Relaxed structures: Cmcm NbB(010) on P-4m2 InGaAs2(100) [zincblende (110)]

9 cells of NbB(010) on 4 of InGaAs2(100), with [10-3] along [021]; the film is strained by +3.2% and +1.2% in the plane and −0.9% along its normal. The learned potential PET-MAD placed the film on the substrate, for up to three pairs of terminations. DFT then relaxed up to 6 Å on each side of the interface, with the rest of the substrate held and the rest of the film rigid, and the same atoms of each slab alone.

The interface (48 As, 54 B, 24 Ga, 24 In and 54 Nb atoms), relaxed in r2SCAN+rVV10:
204
Lattice="8.2574 5.929 0 -8.2574 5.929 0 0 0 50.4" pbc="T T F"
As -2.07 4.101 7.279
As 2.058 4.101 7.279
As -2.07 10.031 7.279
As 2.058 10.031 7.279
In -4.135 5.509 7.917
In -0.006 5.509 7.917
In 4.123 5.509 7.917
In -0.006 11.438 7.917
As 0 1.605 9.525
Ga -2.063 2.978 9.479
Ga 2.066 2.978 9.479
As -4.128 7.534 9.525
As 0 7.534 9.525
As 4.129 7.534 9.525
Ga -2.063 8.907 9.479
Ga 2.066 8.907 9.479
As -2.064 4.307 11.594
As 2.065 4.307 11.594
In -4.128 5.923 11.617
In 0.001 5.923 11.617
In 4.13 5.923 11.617
As -2.064 10.236 11.594
As 2.065 10.236 11.594
In 0.001 11.852 11.617
As 0 1.602 13.667
Ga -2.064 2.965 13.667
Ga 2.064 2.965 13.667
As -4.129 7.531 13.667
As 0 7.531 13.667
As 4.129 7.531 13.667
Ga -2.064 8.893 13.667
Ga 2.064 8.893 13.667
In 0 0 15.731
As -2.064 4.327 15.731
As 2.064 4.327 15.731
In -4.129 5.929 15.731
In 0 5.929 15.731
In 4.129 5.929 15.731
As -2.064 10.256 15.731
As 2.064 10.256 15.731
As 0 1.602 17.795
Ga -2.064 2.965 17.795
Ga 2.064 2.965 17.795
As -4.129 7.531 17.795
As 0 7.531 17.795
As 4.129 7.531 17.795
Ga -2.064 8.893 17.795
Ga 2.064 8.893 17.795
In 0 0 19.86
As -2.064 4.327 19.86
As 2.064 4.327 19.86
In -4.129 5.929 19.86
In 0 5.929 19.86
In 4.129 5.929 19.86
As -2.064 10.256 19.86
As 2.064 10.256 19.86
As 0 1.602 21.924
Ga -2.064 2.965 21.924
Ga 2.064 2.965 21.924
As -4.129 7.531 21.924
As 0 7.531 21.924
As 4.129 7.531 21.924
Ga -2.064 8.893 21.924
Ga 2.064 8.893 21.924
In 0 0 23.988
As -2.064 4.327 23.988
As 2.064 4.327 23.988
In -4.129 5.929 23.988
In 0 5.929 23.988
In 4.129 5.929 23.988
As -2.064 10.256 23.988
As 2.064 10.256 23.988
As -0.014 1.699 25.963
Ga 2.128 2.902 25.994
Ga -2.141 2.97 26.023
As -4.053 7.51 26.097
As 0.007 7.49 26.099
As 4.076 7.527 26.062
Ga -2.006 8.903 26.082
Ga 2.041 8.922 26.055
In 0.046 0.183 28.026
As -6.163 4.47 28.019
In -0.072 5.66 28.014
As 2.07 4.155 28.077
In 4.051 5.86 28.062
As -1.996 10.394 28.121
As -2.152 4.092 28.186
In -3.996 6 28.262
As 0.249 7.139 30.078
Ga 1.533 9.175 30.07
Ga 1.843 3.821 30.535
Ga -1.451 10.127 30.527
As 0.233 1.027 30.61
Ga -2.582 3.316 30.592
As -3.561 7.448 30.628
As 3.863 6.469 30.661
Nb 4.31 4.01 32.107
Nb 1.539 6.025 32.121
Nb -1.223 7.926 32.126
Nb -0.291 3.342 32.166
Nb -3.067 5.362 32.202
Nb 6.156 6.668 32.157
Nb -5.785 7.332 32.175
Nb 3.415 8.661 32.172
Nb 0.657 10.675 32.199
B -2.571 3.012 33.024
B 2.031 3.69 32.994
B -5.323 5.035 32.985
B -0.762 5.652 32.969
B 3.844 6.337 33.047
B 1.096 8.32 32.99
B -1.648 10.288 32.987
B 0.17 1.084 33.071
B -3.492 7.666 33.071
B 1.097 2.391 33.938
B -1.661 4.354 33.934
B 2.941 5.01 33.916
B 7.513 5.685 33.945
B 0.173 6.993 33.91
B 4.767 7.646 33.945
B -2.576 8.982 33.93
B 2.017 9.633 33.941
B -4.409 6.346 33.959
Nb -1.203 2.06 34.713
Nb 3.39 2.722 34.7
Nb -3.947 4.027 34.698
Nb 0.64 4.696 34.675
Nb 5.226 5.343 34.682
Nb -6.702 6.015 34.71
Nb -2.109 6.67 34.703
Nb 2.468 7.329 34.691
Nb -0.282 9.299 34.678
Nb 1.098 2.389 36.529
Nb -1.655 4.363 36.527
Nb 2.932 5.021 36.524
Nb 7.519 5.679 36.528
Nb -4.407 6.34 36.531
Nb 0.178 6.994 36.525
Nb 4.765 7.654 36.53
Nb -2.571 8.975 36.529
Nb 2.014 9.633 36.526
B -1.196 2.057 37.254
B 3.391 2.716 37.254
B -3.949 4.033 37.254
B 0.639 4.692 37.254
B 5.226 5.351 37.254
B -6.701 6.009 37.254
B -2.114 6.668 37.254
B 2.474 7.327 37.254
B -0.279 9.303 37.254
B -0.279 3.376 38.298
B 4.309 4.035 38.298
B -3.031 5.352 38.298
B 1.556 6.011 38.298
B 6.144 6.67 38.298
B -5.784 7.329 38.298
B -1.196 7.987 38.298
B 3.391 8.646 38.298
B 0.639 10.623 38.298
Nb 0.18 1.071 39.016
Nb -2.572 3.047 39.016
Nb 2.015 3.706 39.016
Nb -5.325 5.023 39.016
Nb -0.737 5.682 39.016
Nb 3.85 6.341 39.016
Nb -3.49 7.658 39.016
Nb 1.097 8.317 39.016
Nb -1.655 10.293 39.016
Nb -0.278 3.373 40.842
Nb 4.309 4.032 40.842
Nb -3.031 5.349 40.842
Nb 1.557 6.008 40.842
Nb 6.144 6.667 40.842
Nb -5.783 7.326 40.842
Nb -1.196 7.984 40.842
Nb 3.392 8.643 40.842
Nb 0.639 10.62 40.842
B 0.18 1.068 41.569
B -2.573 3.044 41.569
B 2.015 3.703 41.569
B -5.325 5.021 41.569
B -0.738 5.679 41.569
B 3.85 6.338 41.569
B -3.49 7.656 41.569
B 1.097 8.315 41.569
B -1.655 10.291 41.569
B 1.097 2.384 42.559
B -1.655 4.36 42.559
B 2.932 5.019 42.559
B 7.52 5.678 42.559
B -4.407 6.336 42.559
B 0.18 6.995 42.559
B 4.768 7.654 42.559
B -2.572 8.972 42.559
B 2.015 9.63 42.559
Nb -1.199 2.055 43.256
Nb 3.389 2.714 43.256
Nb -3.951 4.031 43.256
Nb 0.636 4.69 43.256
Nb 5.224 5.349 43.256
Nb -6.704 6.008 43.256
Nb -2.116 6.666 43.256
Nb 2.471 7.325 43.256
Nb -0.281 9.302 43.256

The strained slab of Cmcm NbB(010) alone (54 B and 54 Nb atoms), relaxed in r2SCAN+rVV10:
108
Lattice="8.2574 5.929 0 -8.2574 5.929 0 0 0 24" pbc="T T F"
Nb -0.267 3.402 6.462
Nb 4.32 4.06 6.462
Nb -3.02 5.378 6.462
Nb 1.568 6.037 6.462
Nb 6.155 6.696 6.462
Nb -5.772 7.354 6.462
Nb -1.185 8.013 6.462
Nb 3.403 8.672 6.462
Nb 0.65 10.648 6.462
B 0.192 1.096 7.192
B -2.561 3.072 7.192
B 2.027 3.731 7.192
B -5.313 5.049 7.192
B -0.726 5.707 7.192
B 3.862 6.366 7.192
B -3.478 7.684 7.192
B 1.109 8.342 7.192
B -1.643 10.319 7.192
B 1.109 2.414 8.154
B -1.643 4.39 8.154
B 2.944 5.049 8.154
B 7.532 5.708 8.154
B -4.396 6.366 8.154
B 0.192 7.025 8.154
B 4.779 7.684 8.154
B -2.561 9.002 8.154
B 2.027 9.66 8.154
Nb -1.184 2.084 8.906
Nb 3.403 2.743 8.906
Nb -3.937 4.061 8.906
Nb 0.651 4.72 8.906
Nb 5.238 5.378 8.906
Nb -6.689 6.037 8.906
Nb -2.102 6.696 8.906
Nb 2.486 7.355 8.906
Nb -0.267 9.331 8.906
Nb 1.109 2.414 10.76
Nb -1.643 4.39 10.76
Nb 2.944 5.049 10.76
Nb 7.532 5.708 10.76
Nb -4.395 6.366 10.76
Nb 0.192 7.025 10.76
Nb 4.779 7.684 10.76
Nb -2.561 9.002 10.76
Nb 2.027 9.66 10.76
B -1.184 2.084 11.48
B 3.403 2.742 11.48
B -3.937 4.06 11.48
B 0.651 4.719 11.48
B 5.238 5.378 11.48
B -6.689 6.036 11.48
B -2.102 6.695 11.48
B 2.486 7.354 11.48
B -0.267 9.33 11.48
B -0.267 3.403 12.524
B 4.321 4.062 12.524
B -3.019 5.379 12.524
B 1.568 6.038 12.524
B 6.156 6.697 12.524
B -5.772 7.356 12.524
B -1.184 8.014 12.524
B 3.403 8.673 12.524
B 0.651 10.649 12.524
Nb 0.192 1.097 13.242
Nb -2.561 3.074 13.242
Nb 2.027 3.733 13.242
Nb -5.313 5.05 13.242
Nb -0.725 5.709 13.242
Nb 3.862 6.368 13.242
Nb -3.478 7.685 13.242
Nb 1.109 8.344 13.242
Nb -1.643 10.32 13.242
Nb -0.266 3.4 15.067
Nb 4.321 4.059 15.067
Nb -3.019 5.376 15.067
Nb 1.569 6.035 15.067
Nb 6.156 6.694 15.067
Nb -5.771 7.353 15.067
Nb -1.184 8.011 15.067
Nb 3.404 8.67 15.067
Nb 0.651 10.646 15.067
B 0.192 1.095 15.794
B -2.561 3.071 15.794
B 2.027 3.73 15.794
B -5.313 5.048 15.794
B -0.726 5.706 15.794
B 3.862 6.365 15.794
B -3.478 7.683 15.794
B 1.109 8.341 15.794
B -1.643 10.318 15.794
B 1.109 2.411 16.785
B -1.643 4.387 16.785
B 2.945 5.046 16.785
B 7.532 5.704 16.785
B -4.395 6.363 16.785
B 0.192 7.022 16.785
B 4.78 7.681 16.785
B -2.56 8.998 16.785
B 2.027 9.657 16.785
Nb -1.187 2.082 17.481
Nb 3.401 2.741 17.481
Nb -3.939 4.058 17.481
Nb 0.648 4.717 17.481
Nb 5.236 5.376 17.481
Nb -6.692 6.035 17.481
Nb -2.104 6.693 17.481
Nb 2.483 7.352 17.481
Nb -0.269 9.328 17.481

The interface (48 As, 54 B, 24 Ga, 24 In and 54 Nb atoms), relaxed in r2SCAN+rVV10:
204
Lattice="8.2574 5.929 0 -8.2574 5.929 0 0 0 50.4" pbc="T T F"
As -0.004 1.472 7.107
As -4.132 7.401 7.107
As -0.004 7.401 7.107
As 4.125 7.401 7.107
Ga -2.068 2.571 7.876
Ga 2.061 2.571 7.876
Ga -2.068 8.5 7.876
Ga 2.061 8.5 7.876
In 0.001 0.029 9.342
In -4.128 5.958 9.342
In 0.001 5.958 9.342
In 4.13 5.958 9.342
As -2.065 4.346 9.536
As 2.063 4.346 9.536
As -2.065 10.274 9.536
As 2.063 10.274 9.536
As 0.002 1.565 11.512
As -4.127 7.494 11.512
As 0.002 7.494 11.512
As 4.131 7.494 11.512
Ga -2.063 2.944 11.578
Ga 2.066 2.944 11.578
Ga -2.063 8.873 11.578
Ga 2.066 8.873 11.578
In 0 0 13.614
As -2.064 4.327 13.614
As 2.064 4.327 13.614
In -4.129 5.929 13.614
In 0 5.929 13.614
In 4.129 5.929 13.614
As -2.064 10.256 13.614
As 2.064 10.256 13.614
As 0 1.602 15.678
Ga -2.064 2.965 15.678
Ga 2.064 2.965 15.678
As -4.129 7.531 15.678
As 0 7.531 15.678
As 4.129 7.531 15.678
Ga -2.064 8.893 15.678
Ga 2.064 8.893 15.678
In 0 0 17.742
As -2.064 4.327 17.742
As 2.064 4.327 17.742
In -4.129 5.929 17.742
In 0 5.929 17.742
In 4.129 5.929 17.742
As -2.064 10.256 17.742
As 2.064 10.256 17.742
As 0 1.602 19.807
Ga -2.064 2.965 19.807
Ga 2.064 2.965 19.807
As -4.129 7.531 19.807
As 0 7.531 19.807
As 4.129 7.531 19.807
Ga -2.064 8.893 19.807
Ga 2.064 8.893 19.807
In 0 0 21.871
As -2.064 4.327 21.871
As 2.064 4.327 21.871
In -4.129 5.929 21.871
In 0 5.929 21.871
In 4.129 5.929 21.871
As -2.064 10.256 21.871
As 2.064 10.256 21.871
As 0 1.602 23.935
Ga -2.064 2.965 23.935
Ga 2.064 2.965 23.935
As -4.129 7.531 23.935
As 0 7.531 23.935
As 4.129 7.531 23.935
Ga -2.064 8.893 23.935
Ga 2.064 8.893 23.935
In -4.093 5.804 25.871
As 2.018 10.309 25.946
As -1.987 4.314 26.006
As 2.065 4.289 26.032
In 0.047 5.936 26.008
In 8.161 5.904 25.968
In 4.115 5.952 26.029
As -2.129 10.214 26.052
As -4.174 7.351 27.92
Ga 1.997 2.77 28.013
As 0.022 7.676 27.989
As 4.175 7.736 27.97
As -0.085 1.441 28.111
Ga -2.196 8.811 28.133
Ga 2.094 9.07 28.069
Ga -1.944 3.116 28.187
In 3.925 6.128 29.974
As 2.318 3.974 30.076
In -4.509 6.542 30.346
In 0.591 6.745 30.297
In 7.54 6.078 30.354
As -1.628 4.2 30.584
As 2.185 9.651 30.62
As -2.364 9.136 30.693
Nb 3.538 2.84 32.192
Nb -3.792 4.089 32.243
Nb 0.748 4.669 32.189
Nb -1.967 6.72 32.214
Nb -1.085 2.2 32.311
Nb 5.418 5.399 32.274
Nb -6.572 6.02 32.272
Nb 2.618 7.485 32.296
Nb -0.116 9.39 32.254
B 1.224 2.432 33.052
B 3.086 5.107 33.063
B 7.675 5.725 33.127
B -4.247 6.398 33.085
B 0.317 7.083 33.084
B 4.916 7.75 33.072
B -1.517 4.456 33.16
B -2.424 9.039 33.153
B 2.159 9.72 33.172
B 0.322 1.13 34.018
B 2.156 3.772 33.989
B -5.175 5.098 34.028
B -0.589 5.757 34.014
B 3.999 6.412 34.015
B -3.338 7.717 34.007
B 1.233 8.395 34.045
B -2.433 3.126 34.057
B -1.5 10.348 34.056
Nb -0.124 3.443 34.795
Nb 4.445 4.102 34.787
Nb -2.888 5.429 34.792
Nb 1.696 6.073 34.763
Nb 6.295 6.729 34.789
Nb -5.635 7.402 34.759
Nb -1.052 8.043 34.787
Nb 3.534 8.717 34.803
Nb 0.78 10.694 34.811
Nb 0.327 1.14 36.62
Nb -2.426 3.115 36.624
Nb 2.161 3.773 36.616
Nb -5.182 5.095 36.624
Nb -0.592 5.752 36.623
Nb 3.993 6.408 36.617
Nb -3.346 7.725 36.621
Nb 1.245 8.38 36.623
Nb -1.514 10.361 36.628
B -0.134 3.443 37.347
B 4.453 4.101 37.347
B -2.887 5.419 37.347
B 1.701 6.078 37.347
B 6.288 6.737 37.347
B -5.639 7.395 37.347
B -1.052 8.054 37.347
B 3.536 8.713 37.347
B 0.783 10.689 37.347
B -1.052 2.127 38.391
B 3.536 2.786 38.391
B -3.804 4.103 38.391
B 0.783 4.762 38.391
B 5.371 5.421 38.391
B -6.557 6.08 38.391
B -1.969 6.738 38.391
B 2.618 7.397 38.391
B -0.134 9.373 38.391
Nb 1.242 2.457 39.11
Nb -1.51 4.433 39.11
Nb 3.077 5.092 39.11
Nb 7.664 5.75 39.11
Nb -4.263 6.409 39.11
Nb 0.325 7.068 39.11
Nb 4.912 7.727 39.11
Nb -2.428 9.044 39.11
Nb 2.159 9.703 39.11
Nb -1.051 2.124 40.935
Nb 3.536 2.783 40.935
Nb -3.804 4.1 40.935
Nb 0.784 4.759 40.935
Nb 5.371 5.418 40.935
Nb -6.556 6.077 40.935
Nb -1.969 6.735 40.935
Nb 2.619 7.394 40.935
Nb -0.134 9.37 40.935
B 1.242 2.454 41.662
B -1.511 4.43 41.662
B 3.077 5.089 41.662
B 7.664 5.748 41.662
B -4.263 6.407 41.662
B 0.324 7.065 41.662
B 4.912 7.724 41.662
B -2.428 9.042 41.662
B 2.159 9.701 41.662
B 0.325 1.135 42.652
B -2.428 3.111 42.652
B 2.16 3.77 42.652
B -5.18 5.087 42.652
B -0.593 5.746 42.652
B 3.995 6.405 42.652
B -3.345 7.722 42.652
B 1.242 8.381 42.652
B -1.51 10.357 42.652
Nb -0.137 3.441 43.349
Nb 4.451 4.1 43.349
Nb -2.889 5.417 43.349
Nb 1.698 6.076 43.349
Nb 6.286 6.735 43.349
Nb -5.642 7.394 43.349
Nb -1.054 8.052 43.349
Nb 3.533 8.711 43.349
Nb 0.781 10.688 43.349
